Relaxed structures: P-43n Ag3PO4(110) on I4/mcm SrS2(112)

1 cell of Ag3PO4(110) on 1 of SrS2(112), with [001] along [11-1]; the film is strained by +2.0% and −3.7% in the plane and +1.2% along its normal. The learned potential PET-MAD placed the film on the substrate, for up to three pairs of terminations. DFT then relaxed up to 6 Å on each side of the interface, with the rest of the substrate held and the rest of the film rigid, and the same atoms of each slab alone.

The interface (36 Ag, 48 O, 12 P, 28 S and 14 Sr atoms), relaxed in r2SCAN+rVV10:
138
Lattice="5.7617 0 0 0 8.6307 0 0 0 57.6" pbc="T T F"
S 4.644 6.473 6.614
S 3.701 1.102 7.337
S 3.706 3.219 7.337
Sr 0.785 4.351 7.431
Sr 0.781 8.599 7.432
S 3.04 6.478 7.979
S 1.259 2.158 9.51
Sr 3.385 0.006 10.194
Sr 3.382 4.313 10.193
S 0.512 5.419 10.217
S 0.517 7.526 10.217
S 5.45 2.159 10.923
S 3.808 6.473 12.371
Sr 0.14 0 13.068
S 3.021 1.106 13.068
S 3.021 3.209 13.068
Sr 0.14 4.315 13.068
S 2.234 6.473 13.764
S 0.576 2.158 15.23
Sr 2.67 0 15.927
Sr 2.67 4.315 15.927
S 5.551 5.422 15.927
S 5.551 7.524 15.927
S 4.763 2.158 16.623
S 3.106 6.473 18.09
Sr 5.199 0 18.786
S 2.319 1.106 18.786
S 2.319 3.209 18.786
Sr 5.199 4.315 18.786
S 1.531 6.473 19.483
S 5.652 2.155 20.938
Sr 2.007 4.344 21.613
Sr 1.987 8.607 21.637
S 4.862 5.416 21.666
S 4.844 7.53 21.699
S 4.071 2.141 22.328
S 2.363 6.489 23.841
S 1.52 1.193 24.311
S 1.631 3.286 24.338
Sr 4.551 4.189 24.605
Sr 4.371 0.029 24.826
S 0.702 6.495 25.151
O 4.608 2.073 26.157
Ag 1.486 0.74 26.607
Ag 1.935 4.475 26.556
O 3.698 7.468 26.991
O 4.318 4.238 27.3
P 4.876 2.796 27.491
Ag 5.618 6.168 27.702
O 0.651 2.862 27.754
P 2.928 7.36 28.31
O 2.077 6.053 28.377
O 2.017 8.585 28.565
O 4.24 2.08 28.699
Ag 5.575 0.365 29.367
Ag 2.055 2.51 29.409
O 3.941 7.28 29.495
Ag 4.136 5.188 30.174
Ag 1.172 5.369 30.325
O 3.488 3.292 31.127
O 0.641 7.632 31.144
Ag 2.671 0.017 31.268
Ag 5.575 2.44 31.256
O 4.62 0.301 32.416
O 1.731 2.062 32.419
P 2.611 3.335 32.412
O 1.738 4.613 32.403
O 4.615 6.38 32.396
P 5.494 7.654 32.405
Ag 5.483 4.449 33.502
Ag 2.608 6.529 33.521
O 3.493 3.308 33.683
O 0.614 7.676 33.676
Ag 4.048 1.171 34.55
Ag 1.167 1.18 34.552
O 0.613 3.316 35.415
O 3.492 7.67 35.422
Ag 2.608 4.449 35.594
Ag 5.489 6.53 35.573
O 1.738 0.298 36.685
O 4.615 2.065 36.678
P 5.494 3.339 36.687
O 4.62 4.617 36.698
O 1.731 6.377 36.7
P 2.611 7.65 36.694
Ag 5.483 0.133 37.783
Ag 2.608 2.214 37.803
O 0.614 3.36 37.958
O 3.493 7.624 37.965
Ag 1.167 5.496 38.834
Ag 4.048 5.486 38.832
O 3.492 3.355 39.704
O 0.613 7.632 39.697
Ag 2.608 0.134 39.876
Ag 5.489 2.214 39.855
O 4.62 0.301 40.98
O 1.731 2.062 40.982
P 2.611 3.335 40.975
O 1.738 4.613 40.967
O 4.615 6.38 40.959
P 5.494 7.654 40.968
Ag 5.483 4.449 42.065
Ag 2.608 6.529 42.085
O 3.493 3.308 42.246
O 0.614 7.676 42.239
Ag 1.167 1.18 43.116
Ag 4.048 1.171 43.113
O 0.613 3.316 43.978
O 3.492 7.67 43.985
Ag 5.489 6.53 44.137
Ag 2.608 4.449 44.157
O 1.738 0.298 45.248
O 4.615 2.065 45.241
P 5.494 3.339 45.25
O 4.62 4.617 45.261
O 1.731 6.377 45.263
P 2.611 7.65 45.257
Ag 2.651 2.455 46.266
Ag 5.565 8.614 46.355
O 0.595 3.345 46.546
O 3.515 7.628 46.529
Ag 0.768 5.391 47.511
Ag 3.667 5.653 47.513
Ag 2.678 0.316 48.161
Ag 5.239 2.008 48.311
O 3.477 3.647 48.307
O 0.689 7.474 48.314
O 1.696 2.068 49.156
P 2.571 3.287 49.535
O 4.811 0.225 49.664
P 5.732 7.617 49.706
O 1.661 4.492 49.852
O 4.891 6.333 49.922
Ag 2.788 6.579 50.265
Ag 5.386 3.95 50.414
O 3.482 2.912 50.725
O 1.031 7.767 50.817
Ag 2.826 0.642 50.975

The strained slab of P-43n Ag3PO4(110) alone (36 Ag, 48 O and 12 P atoms), relaxed in r2SCAN+rVV10:
96
Lattice="5.7617 0 0 0 8.6307 0 0 0 38.4" pbc="T T F"
Ag 5.702 0.651 7.035
O 3.896 7.791 7.216
O 0.585 2.937 7.295
Ag 2.494 3.998 7.592
Ag 5.65 6.587 7.798
O 1.998 6.362 8.092
O 4.536 4.506 8.196
P 2.839 7.642 8.33
O 1.921 0.251 8.386
P 5.458 3.306 8.502
O 4.601 2.08 8.895
Ag 2.373 2.043 9.712
O 0.618 3.678 9.714
O 3.561 7.481 9.717
Ag 5.558 0.301 9.845
Ag 3.672 5.399 10.518
Ag 0.804 5.667 10.536
O 3.493 3.356 11.487
O 0.653 7.651 11.502
Ag 2.702 0.025 11.663
Ag 5.547 2.437 11.74
O 4.635 0.316 12.787
O 1.746 2.077 12.789
P 2.626 3.35 12.782
O 1.754 4.628 12.773
O 4.63 6.396 12.766
P 5.509 7.669 12.775
Ag 5.498 4.464 13.872
Ag 2.623 6.544 13.891
O 0.629 7.691 14.046
O 3.508 3.323 14.053
Ag 1.182 1.195 14.922
Ag 4.063 1.186 14.92
O 0.628 3.331 15.785
O 3.507 7.686 15.792
Ag 5.505 6.545 15.943
Ag 2.623 4.465 15.964
O 4.63 2.08 17.048
O 1.754 0.313 17.055
P 5.509 3.354 17.057
O 4.635 4.631 17.068
O 1.746 6.392 17.07
P 2.626 7.665 17.064
Ag 5.498 0.148 18.153
Ag 2.623 2.229 18.173
O 0.629 3.375 18.328
O 3.508 7.639 18.334
Ag 1.182 5.511 19.204
Ag 4.063 5.501 19.201
O 3.507 3.37 20.074
O 0.628 7.647 20.067
Ag 2.623 0.149 20.245
Ag 5.505 2.229 20.225
O 4.635 0.316 21.35
P 2.626 3.35 21.345
O 1.754 4.628 21.337
O 4.63 6.396 21.329
P 5.509 7.669 21.338
O 1.746 2.077 21.352
Ag 5.498 4.464 22.435
Ag 2.623 6.544 22.455
O 3.508 3.323 22.616
O 0.629 7.691 22.609
Ag 1.182 1.195 23.486
Ag 4.063 1.186 23.483
O 0.628 3.331 24.348
O 3.507 7.686 24.355
Ag 2.623 4.465 24.527
Ag 5.505 6.545 24.506
O 1.754 0.313 25.618
O 4.63 2.08 25.611
P 5.509 3.354 25.62
O 4.635 4.631 25.631
O 1.746 6.392 25.633
P 2.626 7.665 25.627
Ag 2.666 2.47 26.636
Ag 5.58 8.63 26.725
O 0.61 3.36 26.916
O 3.531 7.643 26.899
Ag 0.783 5.406 27.881
Ag 3.682 5.668 27.883
Ag 2.693 0.331 28.531
Ag 5.254 2.023 28.681
O 3.492 3.662 28.677
O 0.705 7.489 28.684
O 1.711 2.083 29.526
P 2.586 3.302 29.905
O 4.826 0.24 30.034
P 5.747 7.632 30.076
O 1.676 4.508 30.222
O 4.906 6.348 30.291
Ag 2.803 6.594 30.635
Ag 5.401 3.965 30.784
O 3.498 2.927 31.095
O 1.046 7.782 31.187
Ag 2.841 0.657 31.345
